Relaxed surfaces of NaCu3Ti4O12 (Im-3)

Miller indices refer to the conventional cell with roughly a = 7.3 Å. A slab's termination, or an adsorbate's site, needn't be the most stable one. Unless it was free, the lattice is the bulk crystal's, which may come from another functional.

A (100) slab with O2H added as an adsorbate (18 Cu, 1 H, 6 Na, 74 O and 24 Ti atoms, net moment 2.1 μB), relaxed in r2SCAN with the first 56 atoms held:
123
Lattice="10.4357 0 0 0.1917 10.4352 0 0 0 24.4561" pbc="T T F"
Na 5.312 5.196 5.908
Na 0.19 10.413 5.908
Cu 7.972 2.706 6.096
O 9.803 2.764 6.138
O 8.057 4.537 6.136
Cu 2.85 7.924 6.096
O 4.681 7.982 6.138
O 2.935 9.755 6.136
O 8.036 0.897 6.182
O 6.164 2.794 6.183
O 2.914 6.115 6.181
O 1.042 8.012 6.183
Cu 9.968 4.671 6.437
Cu 4.846 9.888 6.437
Cu 2.662 2.603 7.031
Cu 7.976 7.82 7.031
O 1.372 1.345 7.28
O 3.94 3.866 7.273
O 1.213 4.101 7.344
O 6.686 6.562 7.28
O 9.254 9.084 7.274
O 6.526 9.319 7.345
O 4.139 1.122 7.379
O 9.453 6.34 7.379
Ti 7.82 0.096 7.794
Ti 5.369 2.591 7.801
Ti 2.698 5.314 7.793
Ti 0.247 7.808 7.801
Ti 10.411 2.491 8.031
Ti 7.805 5.141 8.035
Ti 5.289 7.708 8.031
Ti 2.683 10.358 8.035
O 9.506 0.955 8.504
O 6.824 1.571 8.51
O 8.923 3.636 8.519
O 6.252 4.266 8.507
O 4.383 6.173 8.503
O 1.701 6.788 8.509
O 3.801 8.854 8.519
O 1.13 9.483 8.507
Cu 0 0 9.814
Na 5.218 0 9.814
O 2.72 0.673 9.814
O 4.589 2.51 9.814
Cu 2.657 2.609 9.814
Cu 7.875 2.609 9.814
O 0.724 2.707 9.814
O 2.594 4.544 9.814
Na 0.096 5.218 9.814
Cu 5.314 5.218 9.814
O 8.034 5.891 9.814
O 9.903 7.728 9.814
Cu 2.753 7.826 9.814
Cu 7.971 7.826 9.814
O 6.038 7.925 9.814
O 7.907 9.762 9.814
O 9.531 0.939 11.223
O 6.86 1.616 11.16
O 8.886 3.613 11.154
O 6.23 4.294 11.231
O 4.41 6.161 11.229
O 1.738 6.837 11.157
O 3.76 8.827 11.175
O 1.108 9.516 11.229
Ti 2.702 5.174 11.546
Ti 0.094 2.57 11.63
Ti 5.21 2.606 11.555
Ti 7.912 5.205 11.61
Ti 5.416 7.78 11.634
Ti 10.526 7.829 11.551
Ti 2.795 10.431 11.614
Ti 8.013 10.384 11.552
O 4.323 0.901 12.085
O 0.978 4.317 12.067
O 9.637 6.121 12.067
O 6.293 9.53 12.075
O 1.648 1.633 12.272
O 3.659 3.602 12.26
O 6.965 6.847 12.282
O 8.976 8.812 12.272
Cu 5.227 -0.001 13.448
Cu 7.85 2.591 13.381
Na 5.273 5.139 13.431
Cu 10.527 5.224 13.431
Cu 2.747 7.827 13.397
Na 10.57 10.397 13.426
O 7.921 0.682 13.471
O 9.772 2.533 13.462
O 5.941 2.682 13.483
O 7.819 4.513 13.471
O 2.798 5.914 13.475
O 4.672 7.739 13.486
O 0.837 7.915 13.48
O 2.696 9.757 13.492
Cu 2.663 2.645 13.725
Cu 8.006 7.831 13.754
O 9.523 6.239 14.648
O 4.242 0.985 14.7
O 1.086 4.202 14.651
O 6.403 9.421 14.678
O 1.628 1.6 15.113
O 3.689 3.641 15.11
O 6.939 6.812 15.133
O 9.024 8.842 15.137
Ti 7.846 0.161 15.204
Ti 5.422 2.61 15.219
Ti 10.298 2.604 15.209
Ti 7.905 5.028 15.219
Ti 2.678 5.361 15.188
Ti 5.28 7.715 15.204
Ti 0.299 7.807 15.202
Ti 2.702 10.371 15.208
O 9.4 1.081 15.698
O 6.372 4.145 15.713
O 4.221 6.365 15.731
O 1.334 9.325 15.741
O 6.609 1.346 15.929
O 9.144 3.857 15.927
O 1.456 6.554 15.923
O 4.191 9.21 16.122
H 4.882 9.894 16.149
O 4.24 2.169 17.721
O 3.333 1.377 17.799

A (100) slab with O2H added as an adsorbate (18 Cu, 1 H, 6 Na, 74 O and 24 Ti atoms, net moment 1.8 μB), relaxed in r2SCAN with the first 64 atoms held:
123
Lattice="10.4357 0 0 0.1917 10.4352 0 0 0 24.4561" pbc="T T F"
O 6.619 1.376 6.033
O 9.137 3.848 6.049
O 1.497 6.593 6.033
O 4.014 9.065 6.049
O 9.392 1.077 6.254
O 6.371 4.154 6.254
O 4.27 6.294 6.254
O 1.249 9.372 6.254
Ti 7.844 0.157 6.721
Ti 5.423 2.622 6.721
Ti 10.336 2.6 6.728
Ti 7.911 5.07 6.728
Ti 2.722 5.375 6.721
Ti 0.301 7.84 6.721
Ti 5.214 7.818 6.729
Ti 2.789 10.288 6.728
O 1.631 1.601 6.866
O 3.695 3.628 6.856
O 6.944 6.819 6.866
O 9.008 8.845 6.856
O 4.228 1.016 7.261
O 1.093 4.209 7.261
O 9.542 6.233 7.261
O 6.407 9.427 7.261
Cu 2.666 2.618 8.243
Cu 7.98 7.836 8.244
Cu 5.22 0.002 8.469
O 7.936 0.698 8.474
O 9.792 2.516 8.491
Cu 7.876 2.61 8.524
O 5.965 2.705 8.475
O 7.817 4.528 8.49
Cu 0.098 5.22 8.469
Na 5.31 5.214 8.453
O 2.814 5.915 8.474
O 4.67 7.733 8.491
Cu 2.754 7.828 8.524
O 0.843 7.923 8.475
O 2.695 9.745 8.49
Na 10.624 10.431 8.453
O 4.324 0.91 9.836
O 1.639 1.61 9.814
O 3.675 3.608 9.814
O 0.989 4.308 9.836
O 9.638 6.127 9.836
O 6.953 6.828 9.814
O 8.989 8.825 9.814
O 6.303 9.525 9.836
Ti 2.609 0 10.314
Ti 7.827 0 10.314
Ti 0.048 2.609 10.314
Ti 5.266 2.609 10.314
Ti 2.705 5.218 10.314
Ti 7.923 5.218 10.314
Ti 0.144 7.826 10.314
Ti 5.362 7.826 10.314
O 9.542 0.91 10.793
O 6.857 1.61 10.815
O 8.893 3.608 10.815
O 6.207 4.308 10.793
O 4.42 6.127 10.793
O 1.735 6.828 10.815
O 3.771 8.825 10.815
O 1.085 9.525 10.793
Cu 7.883 2.586 12.128
Cu 2.658 2.662 12.103
O 2.619 4.573 12.131
Na 0.162 5.262 12.11
Cu 2.744 7.803 12.121
O 9.934 7.773 12.128
Cu 8.02 7.887 12.078
O 7.947 9.81 12.136
Na 5.484 10.4 12.096
O 2.731 0.704 12.152
O 4.598 2.521 12.171
O 0.727 2.721 12.155
Cu 5.247 5.164 12.157
O 8.023 5.924 12.155
O 6.064 7.928 12.158
Cu 10.594 10.414 12.155
O 8.884 3.633 13.434
O 1.703 6.806 13.447
O 3.806 8.847 13.413
O 9.553 0.991 13.54
O 6.82 1.598 13.472
O 4.348 6.128 13.538
O 1.146 9.533 13.525
O 6.195 4.227 13.568
Ti 7.774 5.098 13.847
Ti 5.215 2.537 13.942
Ti 5.248 7.654 13.871
Ti 2.745 10.403 13.897
Ti 0.121 2.578 13.954
Ti 0.315 7.834 14.131
Ti 7.898 0.176 14.168
Ti 2.642 5.205 14.201
O 4.364 0.941 14.533
O 0.965 4.332 14.456
O 1.564 1.528 14.639
O 9.323 6.479 14.637
O 3.745 3.656 14.657
O 6.707 6.587 14.659
O 9.241 9.084 14.699
O 6.649 9.228 14.672
Cu 7.971 7.841 14.844
Cu 9.865 4.767 15.5
Cu 4.922 9.771 15.561
Cu 2.956 2.25 15.75
O 8.035 0.936 15.812
O 9.804 2.847 15.827
O 8.01 4.569 15.834
O 2.866 6.051 15.786
Cu 2.849 7.879 15.847
O 4.679 7.899 15.81
O 1.041 7.997 15.786
O 2.967 9.72 15.791
Cu 7.985 2.745 15.875
O 6.123 2.798 15.912
Na 5.267 5.203 15.948
Na 0.289 10.406 15.978
H 5.865 2.046 16.468
O 3.592 1.792 17.4
O 4.562 0.974 17.514

A (100) slab (18 Cu, 6 Na, 72 O and 24 Ti atoms, net moment 1.2 μB), relaxed in r2SCAN with the first 64 atoms held:
120
Lattice="10.4357 0 0 0.1917 10.4352 0 0 0 24.4561" pbc="T T F"
O 6.619 1.376 6.033
O 9.137 3.848 6.049
O 1.497 6.593 6.033
O 4.014 9.065 6.049
O 9.392 1.077 6.254
O 6.371 4.154 6.254
O 4.27 6.294 6.254
O 1.249 9.372 6.254
Ti 7.844 0.157 6.721
Ti 5.423 2.622 6.721
Ti 10.336 2.6 6.728
Ti 7.911 5.07 6.728
Ti 2.722 5.375 6.721
Ti 0.301 7.84 6.721
Ti 5.214 7.818 6.729
Ti 2.789 10.288 6.728
O 1.631 1.601 6.866
O 3.695 3.628 6.856
O 6.944 6.819 6.866
O 9.008 8.845 6.856
O 4.228 1.016 7.261
O 1.093 4.209 7.261
O 9.542 6.233 7.261
O 6.407 9.427 7.261
Cu 2.666 2.618 8.243
Cu 7.98 7.836 8.244
Cu 5.22 0.002 8.469
O 7.936 0.698 8.474
O 9.792 2.516 8.491
Cu 7.876 2.61 8.524
O 5.965 2.705 8.475
O 7.817 4.528 8.49
Cu 0.098 5.22 8.469
Na 5.31 5.214 8.453
O 2.814 5.915 8.474
O 4.67 7.733 8.491
Cu 2.754 7.828 8.524
O 0.843 7.923 8.475
O 2.695 9.745 8.49
Na 10.624 10.431 8.453
O 4.324 0.91 9.836
O 1.639 1.61 9.814
O 3.675 3.608 9.814
O 0.989 4.308 9.836
O 9.638 6.127 9.836
O 6.953 6.828 9.814
O 8.989 8.825 9.814
O 6.303 9.525 9.836
Ti 2.609 0 10.314
Ti 7.827 0 10.314
Ti 0.048 2.609 10.314
Ti 5.266 2.609 10.314
Ti 2.705 5.218 10.314
Ti 7.923 5.218 10.314
Ti 0.144 7.826 10.314
Ti 5.362 7.826 10.314
O 9.542 0.91 10.793
O 6.857 1.61 10.815
O 8.893 3.608 10.815
O 6.207 4.308 10.793
O 4.42 6.127 10.793
O 1.735 6.828 10.815
O 3.771 8.825 10.815
O 1.085 9.525 10.793
Na 5.283 0.051 12.128
Cu 2.695 2.647 12.112
O 4.532 2.567 12.131
Cu 7.861 2.595 12.131
O 2.65 4.485 12.131
Na 0.148 5.281 12.128
Cu 2.744 7.807 12.131
O 9.942 7.766 12.123
Cu 8.024 7.88 12.089
O 7.947 9.799 12.125
Cu 10.578 10.386 12.135
O 2.719 0.774 12.165
O 0.823 2.71 12.169
Cu 5.243 5.148 12.157
O 8.037 5.919 12.159
O 6.064 7.933 12.162
O 8.944 3.634 13.421
O 3.799 8.875 13.421
O 9.505 0.975 13.465
O 6.802 1.579 13.465
O 6.265 4.232 13.5
O 4.352 6.185 13.504
O 1.712 6.765 13.465
O 1.15 9.481 13.462
Ti 10.411 2.492 13.94
Ti 7.798 5.147 13.889
Ti 5.295 7.701 13.896
Ti 2.685 10.358 13.933
Ti 7.833 0.115 14.187
Ti 0.267 7.82 14.178
Ti 5.407 2.612 14.269
Ti 2.721 5.351 14.28
O 4.152 1.148 14.602
O 1.238 4.115 14.641
O 9.469 6.356 14.577
O 6.545 9.333 14.616
O 1.382 1.355 14.689
O 3.956 3.882 14.747
O 6.694 6.57 14.669
O 9.266 9.094 14.675
Cu 7.985 7.829 14.907
Cu 2.671 2.612 14.96
Cu 9.977 4.692 15.511
Cu 4.868 9.898 15.511
O 8.058 0.906 15.797
O 9.823 2.782 15.824
O 8.074 4.547 15.822
O 1.051 8.031 15.795
O 4.691 8.002 15.819
O 2.951 9.775 15.825
Cu 7.998 2.719 15.886
O 6.182 2.789 15.873
O 2.912 6.133 15.877
Cu 2.863 7.95 15.885
Na 5.37 5.244 16.089
Na 0.202 10.421 16.06
